Relaxed structures from a DFT study of HfCl4 adsorbed on bare RuO2(110)

They can include metastable forms and reference structures, such as a clean host or a free molecule. Learned potentials proposed many of the starting structures, and made any amorphous part.

A slab (Cl4HfO72Ru36, net moment 4.8 μB), relaxed in rev-vdW-DF2 with the first 36 atoms held:
113
Lattice="11.316 0 0 -4.1882 10.5124 0 0 0 30.168" pbc="T T F"
O 0 0 5.028
O 8.732 1.752 5.028
O 6.148 3.503 5.028
O 3.564 5.256 5.028
O 0.981 7.008 5.028
O -1.603 8.76 5.028
O 2.38 0.729 6.264
Ru 4.365 0.876 6.264
Ru 10.023 0.876 6.264
O 6.351 1.023 6.264
O -0.203 2.481 6.264
Ru 1.782 2.628 6.264
Ru 7.439 2.628 6.264
O 3.768 2.775 6.264
O 8.528 4.234 6.264
Ru -0.802 4.38 6.264
Ru 4.856 4.38 6.264
O 1.184 4.526 6.264
O 5.944 5.985 6.264
Ru 2.273 6.132 6.264
Ru 7.93 6.132 6.264
O -1.4 6.279 6.264
O 3.361 7.737 6.264
Ru -0.312 7.884 6.264
Ru 5.346 7.884 6.264
O 7.331 8.031 6.264
O 0.777 9.489 6.264
Ru -2.895 9.636 6.264
Ru 2.762 9.636 6.264
O 4.747 9.783 6.264
O 0 0 7.499
O 8.732 1.752 7.499
O 6.148 3.503 7.499
O 3.564 5.256 7.499
O 0.981 7.008 7.499
O -1.603 8.76 7.499
O 4.372 0.883 8.161
O 1.785 2.635 8.163
O -0.8 4.386 8.168
O 7.934 6.136 8.168
O 5.351 7.889 8.164
O 2.767 9.645 8.161
Ru 5.662 0.004 9.383
O 1.983 0.147 9.414
O 6.755 1.617 9.438
Ru 3.078 1.757 9.376
O -0.602 1.895 9.425
O 4.17 3.371 9.44
Ru 0.481 3.514 9.387
O 8.132 3.648 9.422
O 1.587 5.12 9.431
Ru -2.091 5.261 9.395
O 5.548 5.399 9.425
O -0.999 6.871 9.43
Ru 0.987 7.011 9.437
Ru 6.651 7.003 9.387
O 2.967 7.152 9.414
O 7.734 8.625 9.431
Ru -1.603 8.767 9.437
Ru 4.058 8.766 9.376
O 0.381 8.906 9.419
O 5.153 10.378 9.44
Ru 0.004 0.006 9.456
Ru 8.734 1.758 9.455
Ru 6.153 3.508 9.455
Ru 3.568 5.262 9.456
O 4.37 0.883 10.615
O 1.781 2.623 10.6
O -0.811 4.367 10.63
O 7.922 6.119 10.63
O 5.342 7.881 10.6
O 2.768 9.642 10.615
O 0.007 0.036 11.405
O 8.749 1.776 11.387
O 6.165 3.528 11.387
O 3.595 5.276 11.405
O 1.033 7.009 11.356
O -1.622 8.809 11.356
Ru 4.382 0.887 12.496
Ru 1.804 2.641 12.477
O 1.205 4.517 12.539
O -1.384 6.302 12.511
Ru -0.29 7.917 12.543
Ru 5.35 7.909 12.477
O 7.315 8.047 12.539
Ru 2.767 9.655 12.496
O 6.348 1.018 12.639
O -0.157 2.526 12.648
O 3.766 2.765 12.636
Ru -0.773 4.41 12.572
O 5.969 6.045 12.648
Ru 7.948 6.17 12.572
O 0.792 9.513 12.562
O 4.739 9.778 12.636
O 2.414 0.752 12.655
Ru 10.031 0.913 12.705
Ru 7.468 2.668 12.713
O 8.568 4.291 12.661
Ru 4.888 4.401 12.705
Ru 2.286 6.131 12.669
O 3.369 7.776 12.655
Ru -2.902 9.649 12.669
O 11.309 0.001 13.753
O 8.737 1.769 13.801
O 6.162 3.515 13.801
O 3.568 5.249 13.753
O 0.898 6.975 13.867
O -1.604 8.671 13.868
Cl -0.55 4.642 14.952
Cl 8.08 6.463 14.952
Hf -0.672 7.353 15.196
Cl 0.648 9.298 15.794
Cl -0.996 6.877 17.477

A slab (Cl4HfO72Ru36, net moment 6.7 μB), relaxed in vdW-DF2 with the first 36 atoms held:
113
Lattice="11.6063 0 0 -4.2956 10.7821 0 0 0 30.942" pbc="T T F"
O 0 0 5.157
O 8.956 1.797 5.157
O 6.306 3.593 5.157
O 3.655 5.391 5.157
O 1.006 7.188 5.157
O -1.644 8.985 5.157
O 2.441 0.748 6.425
Ru 4.477 0.898 6.425
Ru 10.28 0.898 6.425
O 6.514 1.049 6.425
O -0.208 2.545 6.425
Ru 1.828 2.695 6.425
Ru 7.63 2.695 6.425
O 3.865 2.846 6.425
O 8.747 4.342 6.425
Ru -0.822 4.493 6.425
Ru 4.981 4.493 6.425
O 1.214 4.642 6.425
O 6.097 6.139 6.425
Ru 2.331 6.29 6.425
Ru 8.134 6.29 6.425
O -1.436 6.44 6.425
O 3.447 7.936 6.425
Ru -0.32 8.086 6.425
Ru 5.483 8.086 6.425
O 7.519 8.237 6.425
O 0.797 9.732 6.425
Ru -2.969 9.883 6.425
Ru 2.833 9.883 6.425
O 4.869 10.034 6.425
O 0 0 7.691
O 8.956 1.797 7.691
O 6.306 3.593 7.691
O 3.655 5.391 7.691
O 1.006 7.188 7.691
O -1.644 8.985 7.691
O 4.483 0.904 8.371
O 1.831 2.701 8.373
O -0.82 4.497 8.379
O 8.137 6.294 8.379
O 5.487 8.091 8.373
O 2.837 9.89 8.371
Ru 5.806 0.003 9.628
Ru 3.156 1.802 9.62
Ru 0.492 3.604 9.633
Ru -2.144 5.396 9.645
Ru 6.822 7.181 9.633
Ru 4.162 8.989 9.62
Ru 0.003 0.005 9.699
O 2.035 0.153 9.657
O 6.925 1.654 9.679
Ru 8.958 1.802 9.7
O -0.616 1.947 9.669
O 4.275 3.453 9.681
Ru 6.311 3.597 9.7
O 8.343 3.745 9.667
O 1.625 5.247 9.673
Ru 3.66 5.395 9.699
O 5.693 5.539 9.669
O -1.027 7.044 9.674
Ru 1.013 7.19 9.681
O 3.045 7.338 9.657
O 7.929 8.842 9.672
Ru -1.646 8.993 9.681
O 0.392 9.136 9.663
O 5.282 10.641 9.681
O 4.48 0.904 10.896
O 1.826 2.689 10.882
O -0.831 4.478 10.913
O 8.124 6.276 10.913
O 5.479 8.083 10.882
O 2.838 9.887 10.896
O 1.054 7.188 11.647
O -1.663 9.03 11.647
O 0.008 0.03 11.692
O 8.967 1.819 11.677
O 6.322 3.612 11.677
O 3.681 5.409 11.692
Ru 4.487 0.902 12.82
Ru 1.846 2.704 12.801
O -1.422 6.461 12.834
Ru 5.484 8.106 12.801
Ru 2.833 9.894 12.82
Ru -0.795 4.518 12.905
O 1.237 4.631 12.878
Ru 8.147 6.324 12.905
Ru -0.303 8.111 12.858
O 7.5 8.253 12.878
O 0.805 9.745 12.89
O 2.47 0.763 12.989
Ru 10.284 0.93 13.038
O 6.503 1.032 12.986
O -0.164 2.584 12.982
O 3.858 2.829 12.973
O 8.784 4.396 12.996
Ru 5.009 4.506 13.038
O 6.118 6.194 12.982
Ru 2.347 6.279 13.004
O 3.45 7.968 12.989
Ru -2.986 9.895 13.005
O 4.856 10.022 12.973
Ru 7.653 2.728 13.055
O 11.596 0.007 14.113
O 3.667 5.384 14.113
O 8.958 1.817 14.164
O 6.324 3.603 14.164
O 0.901 7.17 14.246
O -1.623 8.881 14.247
Cl -0.563 4.762 15.348
Cl 8.288 6.629 15.348
Hf -0.658 7.587 15.619
Cl 0.675 9.551 16.244
Cl -1.01 7.072 17.923
